Relaxed structures from a DFT study of a Ge dangling bond (backed by two Si and one Ge) near the interface of SiO2 on relaxed Si0.5Ge0.5(001)

They can include metastable forms and reference structures, such as a clean host or a free molecule. Learned potentials proposed many of the starting structures, and made any amorphous part.

A reaction's end (Ge47H5O72Si89, charge +1), relaxed in r2SCAN:
213
Lattice="11.1006 0 0 0 11.1006 0 0.0499 0.6202 30.3851" pbc="T T T"
O 10.45 5.539 0.135
O 10.958 0.371 0.331
O 5.374 9.191 0.419
Ge 6.645 1.165 0.528
Ge 1.689 7.332 0.483
O 3.536 10.965 0.456
Si 4.698 4.787 0.705
Si 6.62 6.305 0.739
Si 0.968 1.48 0.803
Si 9.932 10.284 0.811
Si 9.525 4.451 0.908
Si 5.857 8.306 1.714
Si 2.713 0.331 1.828
Ge 5.633 2.937 1.919
Si 2.854 5.749 1.878
Ge 0.111 8.575 1.927
Si 8.236 0.17 2.05
Ge 10.979 3.042 2.109
Si 8.199 5.655 2.324
Ge 4.235 7.189 3.23
Ge 4.13 1.599 3.292
Si 1.46 4.391 3.305
Ge 9.735 7.185 3.347
Si 6.984 9.748 3.302
Si 1.535 9.904 3.304
Ge 9.6 1.579 3.46
Si 6.939 4.174 3.55
Ge 5.535 11.187 4.641
Ge 0.04 0.133 4.696
Si 2.792 3.003 4.706
Ge 0.037 5.725 4.714
Ge 5.513 5.686 4.734
Si 2.863 8.54 4.698
Si 8.376 8.532 4.764
Si 8.33 2.928 4.925
Ge 1.437 1.575 6.088
Si 4.118 4.344 6.14
Ge 1.465 7.133 6.089
Ge 6.997 7.086 6.101
Si 4.166 9.889 6.115
Si 9.731 9.893 6.131
Ge 6.935 1.464 6.151
Si 9.74 4.358 6.152
Si 2.794 0.152 7.484
Ge 0.046 2.979 7.511
Ge 5.552 2.959 7.5
Si 2.769 5.704 7.51
Si 8.35 5.697 7.513
Ge 0.044 8.53 7.507
Ge 5.591 8.531 7.486
Si 8.349 11.214 7.524
Ge 4.141 1.556 8.899
Ge 9.713 1.553 8.881
Si 1.432 4.342 8.906
Si 6.991 4.319 8.884
Ge 4.158 7.115 8.867
Ge 9.702 7.114 8.895
Si 1.448 9.9 8.894
Si 6.989 9.874 8.905
Si 2.798 2.985 10.277
Si 8.366 2.966 10.264
Ge 5.565 5.693 10.254
Ge 11.1 5.678 10.283
Si 2.812 8.529 10.264
Si 8.329 8.52 10.28
Ge 0.028 11.249 10.291
Ge 5.584 11.255 10.287
Ge 1.437 7.1 11.636
Si 9.689 9.878 11.645
Ge 1.449 1.593 11.682
Ge 7.019 1.582 11.682
Si 4.158 4.34 11.654
Si 9.696 4.31 11.678
Ge 6.963 7.107 11.667
Si 4.174 9.882 11.655
Ge 5.617 3.055 13.049
Si 2.788 5.682 13.036
Si 8.313 5.669 13.025
Ge 11.073 8.481 12.993
Si 2.827 11.256 13.02
Ge 0.033 2.998 13.101
Ge 5.543 8.515 13.076
Si 8.373 11.243 13.062
Si 1.396 9.876 14.285
Ge 4.276 1.545 14.392
Ge 9.705 7.002 14.405
Si 7.022 9.85 14.419
Ge 9.694 1.599 14.479
Si 1.426 4.395 14.503
Si 6.946 4.447 14.514
Ge 4.081 7.092 14.457
Si 3.006 3.097 15.702
Si 2.614 8.487 15.735
Si 8.314 3.039 15.826
Si 8.378 8.454 15.76
Ge 11.12 11.172 15.774
Ge 5.718 11.253 15.829
Ge 0.034 5.743 15.972
Ge 5.544 5.868 15.952
H 2.167 2.111 16.705
Ge 3.814 10.154 16.899
Si 10.162 9.367 16.981
Si 0.822 7.737 17.115
Si 1.905 0.49 17.156
Si 7.133 1.568 17.189
Ge 9.822 4.149 17.342
Si 4.278 4.322 17.281
Si 6.973 7.324 17.277
H 10.815 3.073 17.801
O 8.356 0.914 18.092
O 7.643 6.189 18.218
O 6.4 8.468 18.313
Si 5.468 2.616 18.439
O 3.251 5.077 18.353
H 4.003 9.777 18.359
O 9.773 9.824 18.517
O 1.808 0.599 18.79
O 4.27 1.534 18.773
O 1.042 7.64 18.76
Si 8.791 5.444 19.076
Si 8.899 10.991 19.227
O 2.182 2.969 19.533
O 0.861 5.173 19.53
Si 2.88 1.53 19.605
Si 2.339 4.554 19.599
O 9.82 6.583 19.622
Si 0.32 6.67 19.844
Si 6.549 9.079 19.813
O 6.084 3.076 19.862
O 7.573 10.324 19.878
O 9.847 0.663 20.302
O 8.073 4.724 20.341
O 5.089 9.585 20.328
Si 6.637 4.197 20.881
O 5.541 5.385 20.907
O 7.058 7.942 20.862
O 2.977 4.934 21.021
O 3.191 1.087 21.106
O 3.834 7.395 21.089
O 0.671 7.119 21.343
Si 4.155 5.881 21.567
Si 4.287 8.877 21.561
Si 10.414 11.396 21.789
O 3.007 9.741 22.003
O 9.937 9.871 22
O 0.919 11.434 22.024
O 6.808 3.477 22.298
Si 2.513 11.269 22.255
Si 6.823 7.934 22.474
O 5.391 8.672 22.751
O 9.731 1.261 22.874
Si 0.521 6.883 22.936
O 6.838 6.429 23.04
O 4.161 5.771 23.176
O 7.985 8.701 23.242
O 11.006 5.434 23.284
Si 9.526 9.099 23.351
O 10.578 7.921 23.565
O 3.046 0.621 23.706
O 1.946 7.064 23.658
Si 6.492 3.047 23.823
O 5.085 2.278 23.936
Si 9.209 1.959 24.233
O 9.701 3.469 24.186
O 7.597 1.968 24.286
Si 3.19 6.319 24.361
Si 10.075 4.974 24.528
Si 7.143 5.912 24.554
O 9.581 10.026 24.633
O 6.536 4.414 24.709
O 8.745 5.873 24.705
Si 3.994 1.417 24.76
O 2.73 5.059 25.24
O 3.949 7.393 25.289
O 3.059 2.473 25.534
O 9.763 1.268 25.586
O 6.519 6.978 25.608
O 10.884 5.061 25.913
Si 10.132 10.825 25.884
O 4.686 11.536 25.858
O 0.638 10.655 26.022
Si 3.135 3.896 26.276
Si 5.178 7.572 26.328
O 5.242 9.13 26.769
O 4.584 4.165 26.935
Si 4.487 10.527 27.125
O 9.45 10.227 27.225
O 2.894 10.292 27.309
Si 1.423 10.911 27.421
O 2.127 3.875 27.51
Si 10.607 5.03 27.498
O 1.358 1.387 27.712
O 4.946 6.68 27.658
O 9.101 5.547 27.82
O 10.792 3.517 28.089
Si 5.143 5.13 28.101
O 0.566 6.052 28.187
Si 1.169 2.865 28.302
O 6.694 4.701 28.255
O 5.006 11.14 28.549
Si 10.139 9.69 28.587
O 0.603 10.155 28.595
O 10.185 8.095 28.763
Si 7.966 5.39 28.958
Si 0.16 7.046 29.402
O 4.399 4.962 29.531
O 7.439 6.79 29.634
H 7.419 2.301 29.678
O 9.315 10.326 29.818
O 1.589 2.847 29.855
O 8.575 4.439 30.142
Si 5.05 11.265 30.186
H 2.77 8.954 30.355

A reaction's end (Ge47H5O72Si89, charge +1), relaxed in r2SCAN:
213
Lattice="11.1006 0 0 0 11.1006 0 0.0499 0.6202 30.3851" pbc="T T T"
O 10.431 5.555 0.128
O 10.95 0.368 0.33
O 5.368 9.188 0.421
Ge 6.637 1.163 0.528
Ge 1.68 7.33 0.48
O 3.529 10.961 0.458
Si 4.692 4.786 0.703
Si 6.615 6.301 0.737
Si 0.961 1.477 0.798
Si 9.925 10.28 0.809
Si 9.522 4.455 0.904
Si 5.852 8.301 1.714
Si 2.704 0.328 1.828
Ge 5.623 2.935 1.917
Si 2.846 5.745 1.875
Ge 0.103 8.572 1.926
Si 8.228 0.166 2.048
Ge 10.975 3.043 2.103
Si 8.192 5.65 2.324
Ge 4.228 7.185 3.227
Ge 4.123 1.594 3.291
Si 1.454 4.386 3.304
Ge 9.728 7.18 3.346
Si 6.977 9.744 3.301
Si 1.526 9.9 3.301
Ge 9.593 1.578 3.452
Si 6.93 4.17 3.548
Ge 5.527 11.181 4.639
Ge 0.03 0.129 4.689
Si 2.783 2.997 4.706
Ge 0.029 5.72 4.712
Ge 5.503 5.68 4.731
Si 2.854 8.535 4.694
Si 8.367 8.526 4.764
Si 8.321 2.922 4.92
Ge 6.928 1.458 6.147
Ge 1.425 1.566 6.085
Si 4.11 4.338 6.138
Si 9.73 4.35 6.149
Ge 1.458 7.127 6.087
Ge 6.987 7.078 6.099
Si 4.156 9.881 6.112
Si 9.724 9.888 6.127
Ge 0.036 2.972 7.508
Ge 5.544 2.951 7.497
Si 2.76 5.698 7.509
Si 8.338 5.686 7.51
Ge 0.035 8.523 7.503
Ge 5.578 8.521 7.483
Si 2.78 11.24 7.48
Si 8.342 11.207 7.519
Ge 4.122 1.55 8.887
Ge 9.705 1.545 8.879
Si 1.422 4.335 8.903
Si 6.981 4.309 8.885
Ge 4.149 7.106 8.87
Ge 9.692 7.105 8.887
Si 1.44 9.882 8.898
Si 6.979 9.865 8.895
Si 2.79 2.982 10.274
Si 8.357 2.954 10.263
Ge 5.553 5.679 10.258
Ge 11.087 5.669 10.278
Si 2.798 8.507 10.278
Si 8.316 8.507 10.269
Ge 0.023 11.24 10.286
Ge 5.562 11.242 10.263
Si 4.17 9.871 11.65
Si 9.679 9.865 11.627
Ge 1.444 1.585 11.676
Ge 6.979 1.575 11.656
Si 4.144 4.332 11.663
Si 9.69 4.302 11.677
Ge 1.431 7.059 11.655
Ge 6.956 7.094 11.664
Si 8.307 5.661 13.027
Ge 11.056 8.461 12.982
Si 8.32 11.217 13.011
Si 2.856 11.278 13.011
Ge 0.04 2.999 13.097
Ge 5.605 3.048 13.052
Si 2.763 5.63 13.08
Ge 5.528 8.494 13.073
Si 1.431 9.863 14.229
Ge 4.275 1.572 14.421
Ge 9.616 1.615 14.391
Ge 9.708 6.979 14.415
Si 7.015 9.823 14.409
Si 6.928 4.45 14.517
Ge 4.062 7.078 14.461
Si 1.443 4.306 14.578
Ge 10.93 11.026 15.549
Si 2.601 8.497 15.725
Si 8.301 3.039 15.818
Si 8.346 8.411 15.763
Ge 5.727 11.234 15.813
Si 2.881 2.898 15.898
Ge 0.04 5.714 15.98
Ge 5.499 5.84 15.967
H 0.717 0.879 16.619
Ge 3.802 10.168 16.87
Si 10.135 9.306 16.986
Si 2.25 0.894 17.097
Si 0.829 7.718 17.107
Si 7.139 1.549 17.169
Si 4.244 4.276 17.285
Si 6.93 7.295 17.288
Ge 9.808 4.142 17.354
H 10.802 3.069 17.819
O 8.382 0.912 18.067
O 7.62 6.173 18.233
O 6.377 8.454 18.321
H 3.958 9.817 18.342
Si 5.532 2.649 18.438
O 3.268 5.062 18.39
O 9.816 9.847 18.502
O 1.929 0.719 18.711
O 1.075 7.646 18.748
O 4.353 1.58 18.864
Si 8.797 5.466 19.087
Si 8.919 11 19.211
O 0.863 5.186 19.543
Si 2.35 4.587 19.648
O 9.836 6.628 19.563
Si 2.942 1.572 19.662
O 2.229 3.001 19.674
O 6.244 3.118 19.81
Si 0.331 6.69 19.832
Si 6.553 9.086 19.81
O 7.596 10.317 19.846
O 9.861 0.669 20.294
O 5.109 9.62 20.345
O 8.124 4.811 20.412
Si 6.688 4.223 20.893
O 5.538 5.358 20.91
O 7.068 7.955 20.864
O 3.225 1.057 21.14
O 2.953 5.021 21.068
O 3.899 7.42 21.106
O 0.652 7.154 21.334
Si 4.184 5.904 21.593
Si 4.324 8.904 21.584
Si 10.425 11.406 21.784
O 3.025 9.731 22.041
O 9.931 9.888 22.001
O 0.932 11.423 22.02
O 6.823 3.469 22.296
Si 2.521 11.256 22.282
Si 6.846 7.941 22.478
O 5.433 8.709 22.771
O 9.757 1.286 22.863
Si 0.536 6.909 22.929
O 6.839 6.429 23.03
O 4.203 5.788 23.203
O 11 5.47 23.279
O 8.024 8.669 23.254
Si 9.549 9.116 23.36
O 1.974 7.064 23.627
O 10.635 7.972 23.589
O 3.042 0.62 23.733
Si 6.506 3.043 23.822
O 5.097 2.274 23.936
Si 9.226 1.978 24.222
O 9.691 3.497 24.164
O 7.614 1.964 24.283
Si 3.201 6.328 24.366
Si 10.072 4.998 24.52
Si 7.143 5.917 24.547
O 9.57 10.062 24.63
O 6.553 4.412 24.705
O 8.745 5.899 24.704
Si 4.003 1.423 24.768
O 2.722 5.068 25.236
O 3.935 7.405 25.31
O 3.07 2.486 25.533
O 9.796 1.299 25.576
O 6.508 6.98 25.597
O 10.882 5.066 25.907
Si 10.141 10.851 25.88
O 4.696 11.549 25.869
O 0.644 10.655 26.015
Si 3.135 3.91 26.273
Si 5.179 7.581 26.333
O 5.253 9.139 26.77
O 4.585 4.188 26.926
Si 4.493 10.532 27.128
O 9.455 10.259 27.222
O 2.9 10.291 27.305
Si 1.429 10.913 27.415
O 2.131 3.88 27.51
Si 10.604 5.028 27.491
O 1.368 1.39 27.7
O 4.959 6.694 27.669
O 9.099 5.544 27.816
O 10.793 3.514 28.078
Si 5.145 5.14 28.102
O 0.562 6.048 28.186
Si 1.171 2.865 28.294
O 6.692 4.698 28.257
Si 10.141 9.701 28.578
O 0.606 10.164 28.592
O 5.005 11.143 28.555
O 10.188 8.103 28.738
Si 7.966 5.387 28.957
Si 0.152 7.05 29.392
O 4.395 4.965 29.528
O 7.438 6.787 29.634
H 7.408 2.299 29.677
O 1.584 2.843 29.85
O 9.314 10.322 29.814
O 8.576 4.435 30.139
Si 5.045 11.263 30.191
H 2.764 8.952 30.358

A reaction's end (Ge47H5O72Si89, charge +1), relaxed in r2SCAN:
213
Lattice="11.1006 0 0 0 11.1006 0 0.0499 0.6202 30.3851" pbc="T T T"
O 10.473 5.516 0.125
O 10.96 0.373 0.331
O 5.373 9.194 0.423
Ge 6.652 1.164 0.527
Ge 1.695 7.331 0.478
O 3.538 10.974 0.451
Si 4.703 4.785 0.705
Si 6.62 6.306 0.737
Si 0.966 1.484 0.808
Si 9.933 10.287 0.812
Si 9.529 4.448 0.901
Si 5.862 8.307 1.714
Si 2.718 0.335 1.826
Ge 5.642 2.938 1.918
Si 2.86 5.748 1.877
Ge 0.118 8.577 1.921
Si 8.241 0.171 2.054
Ge 10.977 3.043 2.116
Si 8.208 5.659 2.316
Ge 4.244 7.188 3.229
Ge 4.14 1.599 3.291
Si 1.467 4.389 3.305
Ge 9.746 7.185 3.343
Si 6.992 9.746 3.303
Si 1.544 9.904 3.299
Ge 9.606 1.577 3.466
Si 6.952 4.176 3.546
Ge 5.546 11.188 4.64
Ge 0.053 0.132 4.695
Si 2.803 3.003 4.705
Ge 0.049 5.729 4.712
Ge 5.526 5.686 4.732
Si 2.874 8.542 4.695
Si 8.389 8.532 4.763
Si 8.34 2.93 4.927
Ge 1.452 1.572 6.089
Si 4.133 4.343 6.138
Ge 1.481 7.134 6.088
Ge 7.012 7.084 6.099
Si 4.179 9.888 6.113
Si 9.747 9.892 6.13
Ge 6.948 1.464 6.151
Si 9.755 4.359 6.15
Ge 0.065 2.983 7.507
Ge 5.567 2.958 7.5
Si 2.788 5.705 7.508
Si 8.367 5.696 7.513
Ge 0.063 8.532 7.506
Ge 5.608 8.532 7.482
Si 8.367 11.216 7.522
Si 2.812 11.251 7.486
Ge 4.157 1.555 8.901
Ge 9.734 1.558 8.876
Si 1.454 4.342 8.905
Si 7.011 4.315 8.883
Ge 4.18 7.116 8.865
Ge 9.723 7.115 8.891
Si 1.471 9.895 8.898
Si 7.006 9.875 8.901
Ge 5.59 5.692 10.249
Si 2.821 2.989 10.28
Si 8.384 2.961 10.267
Ge 0.022 5.68 10.279
Si 2.838 8.521 10.272
Si 8.35 8.521 10.273
Ge 0.058 11.261 10.281
Ge 5.606 11.255 10.286
Ge 1.467 7.08 11.645
Si 9.71 9.896 11.62
Ge 1.478 1.594 11.687
Ge 7.035 1.581 11.688
Si 4.19 4.342 11.653
Si 9.722 4.31 11.672
Ge 6.99 7.103 11.663
Si 4.202 9.882 11.658
Si 8.343 5.664 13.025
Ge 11.12 8.521 12.953
Si 2.877 11.272 13.025
Ge 0.047 2.999 13.1
Ge 5.638 3.053 13.058
Si 2.818 5.659 13.057
Ge 5.573 8.507 13.074
Si 8.396 11.239 13.058
Si 1.418 9.907 14.27
Ge 4.293 1.582 14.42
Ge 9.73 7.056 14.355
Si 7.064 9.829 14.416
Ge 9.74 1.57 14.477
Si 1.532 4.272 14.524
Si 6.96 4.465 14.522
Ge 4.11 7.093 14.461
Si 2.678 8.555 15.71
Si 8.292 2.978 15.793
Ge 0.306 5.957 15.767
Si 8.42 8.453 15.79
Ge 0.116 11.231 15.791
Ge 5.735 11.219 15.798
Si 2.876 2.859 15.917
Ge 5.529 5.843 15.971
H 10.43 5.096 16.849
Ge 3.788 10.267 16.883
Si 2.047 0.849 16.998
Si 10.201 9.442 16.974
Si 0.903 7.875 17.128
Si 7.11 1.521 17.168
Si 4.247 4.27 17.269
Si 6.97 7.304 17.28
Ge 9.596 3.869 17.604
H 10.756 2.947 17.98
O 8.369 0.934 18.088
O 7.632 6.151 18.226
O 6.401 8.444 18.323
H 3.977 9.862 18.336
Si 5.525 2.652 18.437
O 3.286 5.077 18.375
O 9.792 9.849 18.519
O 1.874 0.732 18.657
O 1.091 7.679 18.76
O 4.36 1.603 18.923
Si 8.742 5.484 19.18
Si 8.899 11.002 19.224
O 0.851 5.195 19.446
O 9.84 6.623 19.527
Si 2.893 1.568 19.606
O 2.194 3.009 19.608
Si 2.335 4.588 19.6
O 6.33 3.171 19.747
Si 0.335 6.689 19.803
Si 6.541 9.084 19.811
O 7.568 10.327 19.854
O 9.829 0.68 20.312
O 5.088 9.602 20.332
O 8.077 4.915 20.535
Si 6.644 4.237 20.913
O 5.464 5.335 20.902
O 7.056 7.957 20.873
O 2.884 5.023 21.044
O 3.117 1.061 21.103
O 3.848 7.416 21.093
O 0.644 7.099 21.32
Si 4.116 5.899 21.581
Si 4.287 8.898 21.568
Si 10.372 11.391 21.803
O 2.993 9.734 22.019
O 9.86 9.874 21.993
O 0.872 11.388 22.061
O 6.751 3.44 22.291
Si 2.47 11.253 22.266
Si 6.806 7.938 22.484
O 5.387 8.696 22.762
O 9.695 1.264 22.882
Si 0.495 6.865 22.915
O 6.799 6.421 23.025
O 4.145 5.781 23.188
O 10.961 5.425 23.264
O 7.966 8.671 23.286
Si 9.504 9.091 23.354
O 10.568 7.921 23.537
O 1.916 7.038 23.645
O 3.006 0.618 23.713
Si 6.455 3.034 23.827
O 5.046 2.271 23.942
Si 9.173 1.955 24.244
O 9.659 3.468 24.2
O 7.561 1.959 24.295
Si 3.161 6.315 24.368
Si 10.04 4.976 24.52
Si 7.108 5.909 24.542
O 9.59 10.02 24.632
O 6.507 4.408 24.698
O 8.71 5.876 24.695
Si 3.959 1.406 24.766
O 2.715 5.048 25.243
O 3.903 7.397 25.3
O 9.729 1.26 25.594
O 3.033 2.462 25.55
O 6.477 6.973 25.591
O 10.862 5.073 25.898
Si 10.12 10.822 25.89
O 4.663 11.527 25.857
O 0.627 10.671 26.032
Si 3.124 3.89 26.282
Si 5.145 7.569 26.327
O 5.217 9.124 26.772
O 4.577 4.156 26.934
Si 4.472 10.525 27.131
O 9.439 10.211 27.226
O 2.88 10.3 27.327
Si 1.408 10.92 27.434
O 2.122 3.882 27.522
Si 10.598 5.044 27.485
O 1.341 1.394 27.731
O 4.925 6.672 27.656
O 9.094 5.559 27.813
O 10.784 3.534 28.083
Si 5.136 5.124 28.099
O 6.69 4.705 28.247
O 0.561 6.071 28.162
Si 1.157 2.877 28.31
O 5.007 11.139 28.548
Si 10.126 9.688 28.594
O 0.588 10.155 28.601
O 10.173 8.095 28.785
Si 7.962 5.395 28.953
Si 0.164 7.045 29.397
O 4.402 4.953 29.533
O 7.434 6.794 29.63
H 7.427 2.299 29.678
O 9.305 10.336 29.821
O 1.575 2.866 29.863
O 8.573 4.443 30.135
Si 5.053 11.267 30.185
H 2.775 8.952 30.348

A reaction's end (Ge47H5O72Si89, charge +1), relaxed in r2SCAN:
213
Lattice="11.1006 0 0 0 11.1006 0 0.0499 0.6202 30.3851" pbc="T T T"
O 10.448 5.537 0.122
O 10.956 0.367 0.33
O 5.37 9.187 0.417
Ge 6.644 1.16 0.528
Ge 1.686 7.324 0.478
O 3.533 10.964 0.453
Si 4.697 4.78 0.706
Si 6.618 6.298 0.736
Si 0.962 1.478 0.806
Si 9.929 10.279 0.808
Si 9.528 4.449 0.903
Si 5.857 8.3 1.711
Si 2.71 0.327 1.826
Ge 5.632 2.931 1.919
Si 2.852 5.741 1.877
Ge 0.11 8.568 1.923
Si 8.235 0.163 2.05
Ge 10.976 3.04 2.114
Si 8.199 5.649 2.321
Ge 4.236 7.182 3.227
Ge 4.131 1.59 3.292
Si 1.461 4.383 3.308
Ge 9.737 7.176 3.347
Si 6.984 9.739 3.302
Si 1.535 9.896 3.299
Ge 9.599 1.572 3.46
Si 6.94 4.167 3.547
Ge 5.536 11.178 4.641
Ge 0.041 0.124 4.693
Si 2.793 2.993 4.707
Ge 0.039 5.718 4.716
Ge 5.514 5.677 4.732
Si 2.863 8.532 4.694
Si 8.377 8.522 4.764
Si 8.328 2.919 4.924
Ge 1.438 1.561 6.09
Si 4.121 4.334 6.139
Ge 1.47 7.126 6.09
Ge 6.999 7.074 6.101
Si 4.167 9.878 6.114
Si 9.735 9.883 6.129
Ge 6.937 1.454 6.152
Si 9.74 4.346 6.151
Ge 5.554 2.948 7.5
Ge 0.044 2.965 7.509
Si 2.773 5.694 7.51
Si 8.352 5.684 7.514
Ge 0.049 8.523 7.508
Ge 5.59 8.518 7.484
Si 2.796 11.238 7.487
Si 8.353 11.203 7.522
Ge 4.141 1.545 8.898
Ge 9.72 1.535 8.886
Si 1.43 4.33 8.9
Si 6.995 4.304 8.886
Ge 4.162 7.103 8.871
Ge 9.71 7.102 8.891
Si 1.455 9.882 8.905
Si 6.992 9.86 8.898
Si 8.37 2.949 10.266
Si 2.792 2.975 10.27
Ge 5.571 5.678 10.257
Ge 11.109 5.669 10.283
Si 2.814 8.504 10.28
Si 8.334 8.505 10.272
Ge 0.038 11.235 10.301
Ge 5.585 11.236 10.277
Si 4.144 4.334 11.643
Si 9.698 9.849 11.642
Ge 1.459 1.584 11.692
Ge 7.016 1.561 11.673
Si 9.706 4.298 11.674
Ge 1.447 7.064 11.663
Ge 6.976 7.094 11.666
Si 4.183 9.867 11.655
Ge 5.578 3.016 13.016
Si 8.329 5.654 13.027
Ge 11.084 8.458 13.006
Si 2.851 11.249 13.023
Si 8.372 11.215 13.044
Ge 0.049 3.012 13.105
Si 2.793 5.644 13.079
Ge 5.553 8.496 13.075
Si 1.402 9.878 14.272
Ge 9.749 1.54 14.439
Ge 4.262 1.561 14.417
Ge 9.709 6.979 14.437
Si 7.041 9.822 14.415
Si 6.882 4.45 14.454
Ge 4.095 7.088 14.472
Si 1.491 4.3 14.566
Si 8.135 2.853 15.627
Si 2.655 8.535 15.727
Si 8.398 8.453 15.785
Ge 0.107 11.213 15.789
Ge 5.705 11.205 15.803
Si 2.853 2.851 15.902
Ge 0.16 5.787 15.969
Ge 5.526 5.833 15.975
H 8.93 3.804 16.645
Ge 3.759 10.253 16.891
Si 2.032 0.849 16.999
Si 10.196 9.417 16.962
Si 0.879 7.816 17.113
Si 7.082 1.506 17.187
Si 4.222 4.267 17.251
Si 6.983 7.297 17.283
Ge 10.177 4.368 17.672
H 10.849 3.024 17.943
O 8.371 0.945 18.069
O 7.714 6.171 18.216
O 3.236 5.079 18.34
O 6.389 8.414 18.339
H 3.967 9.875 18.349
Si 5.505 2.674 18.444
O 9.794 9.851 18.503
O 1.849 0.754 18.658
O 1.088 7.725 18.767
O 4.325 1.648 18.939
Si 8.821 5.59 19.227
Si 8.905 11.009 19.201
O 0.82 5.258 19.473
Si 2.853 1.604 19.608
O 2.129 3.039 19.608
Si 2.31 4.616 19.59
O 6.327 3.187 19.744
O 9.84 6.764 19.7
Si 6.546 9.089 19.809
O 7.57 10.333 19.824
Si 0.356 6.785 19.86
O 9.836 0.678 20.294
O 5.099 9.622 20.332
O 8.106 4.916 20.506
Si 6.666 4.255 20.898
O 5.487 5.359 20.896
O 7.064 7.977 20.887
O 2.9 5.048 21.014
O 3.082 1.103 21.106
O 3.868 7.437 21.096
O 0.75 7.161 21.362
Si 4.132 5.916 21.57
Si 4.296 8.923 21.568
Si 10.367 11.39 21.79
O 3 9.759 22.006
O 9.848 9.874 21.981
O 0.863 11.382 22.074
O 6.773 3.469 22.285
Si 2.465 11.271 22.266
Si 6.807 7.961 22.496
O 5.393 8.73 22.767
O 9.683 1.268 22.86
Si 0.539 6.912 22.949
O 6.785 6.445 23.037
O 4.135 5.78 23.176
O 11.01 5.461 23.267
O 7.973 8.678 23.306
Si 9.507 9.109 23.355
O 10.583 7.95 23.549
O 3.017 0.633 23.709
O 1.942 7.092 23.706
Si 6.471 3.055 23.82
O 5.069 2.277 23.935
O 9.708 3.48 24.149
Si 9.196 1.975 24.225
O 7.586 1.995 24.297
Si 3.189 6.327 24.38
Si 10.07 4.986 24.501
Si 7.129 5.923 24.544
O 9.596 10.054 24.621
O 6.513 4.427 24.696
O 8.733 5.876 24.66
Si 3.977 1.416 24.76
O 2.726 5.063 25.25
O 3.965 7.39 25.302
O 3.053 2.476 25.542
O 9.762 1.29 25.577
O 6.532 6.982 25.618
O 10.867 5.07 25.894
Si 10.137 10.848 25.879
O 4.674 11.531 25.852
O 0.642 10.678 26.02
Si 3.135 3.899 26.283
Si 5.192 7.574 26.342
O 5.249 9.133 26.777
O 4.588 4.169 26.933
Si 4.486 10.528 27.126
O 9.454 10.24 27.216
O 2.894 10.287 27.312
Si 1.426 10.917 27.424
O 2.133 3.881 27.522
Si 10.6 5.031 27.481
O 1.371 1.391 27.724
O 4.96 6.68 27.67
O 9.094 5.543 27.81
O 10.792 3.518 28.068
Si 5.147 5.126 28.106
O 0.559 6.054 28.169
Si 1.168 2.871 28.305
O 6.695 4.688 28.259
O 5.005 11.145 28.548
Si 10.137 9.694 28.579
O 0.601 10.157 28.591
O 10.183 8.098 28.75
Si 7.968 5.382 28.956
Si 0.157 7.045 29.389
O 4.398 4.955 29.532
O 7.439 6.781 29.632
H 7.418 2.295 29.678
O 9.313 10.327 29.812
O 1.573 2.859 29.861
O 8.583 4.431 30.136
Si 5.048 11.263 30.186
H 2.769 8.946 30.353
